Relaxed surfaces of ZnTi2Bi (I4/mmm)

Miller indices refer to the conventional cell with roughly a = 4.1 Å, c = 19.4 Å. A slab's termination, or an adsorbate's site, needn't be the most stable one. Unless it was free, the lattice is the bulk crystal's, which may come from another functional.

A (001) slab (2 Bi, 4 Ti and 2 Zn atoms), relaxed in RPBE:
8
Lattice="3.9269 0 0 0 3.9269 0 0 0 23.2591" pbc="T T F"
Bi 0 0 7.292
Ti 1.963 0 9.592
Ti 0 1.963 9.592
Zn 0 0 11.629
Zn 1.963 1.963 11.63
Ti 1.963 0 13.668
Ti 0 1.963 13.668
Bi 0 0 15.968

A (001) slab with H added as an adsorbate (4 Bi, 1 H, 8 Ti and 4 Zn atoms, net moment 1.7 μB), relaxed in RPBE with the first 10 atoms held:
17
Lattice="3.9269 3.9269 0 -3.9269 3.9269 0 0 0 23.2591" pbc="T T F"
Bi 0 0 6.042
Bi 0 3.927 6.042
Ti 0 1.963 8.342
Ti -1.963 3.927 8.342
Ti 1.963 3.927 8.342
Ti 0 5.89 8.342
Zn 0 0 10.379
Zn -1.963 1.963 10.38
Zn 1.963 1.963 10.38
Zn 0 3.927 10.379
Ti -0.017 1.963 12.45
Ti -1.963 3.91 12.45
Ti 1.963 3.944 12.45
Ti 0.017 5.89 12.45
H -1.963 1.963 13.083
Bi 0 0 14.747
Bi 0 3.927 14.747

A (001) slab with OH added as an adsorbate (4 Bi, 1 H, 1 O, 8 Ti and 4 Zn atoms, net moment 5.9 μB), relaxed in RPBE with the first 10 atoms held:
18
Lattice="3.9269 3.9269 0 -3.9269 3.9269 0 0 0 23.2591" pbc="T T F"
Bi 0 0 6.042
Bi 0 3.927 6.042
Ti 0 1.963 8.342
Ti -1.963 3.927 8.342
Ti 1.963 3.927 8.342
Ti 0 5.89 8.342
Zn 0 0 10.379
Zn -1.963 1.963 10.38
Zn 1.963 1.963 10.38
Zn 0 3.927 10.379
Ti -0.016 1.96 12.429
Ti -1.967 3.911 12.429
Ti 1.96 3.938 12.427
Ti 0.011 5.887 12.427
O 1.962 1.962 13.273
H 1.958 1.958 14.257
Bi -0.003 3.924 14.859
Bi 3.92 3.92 14.862
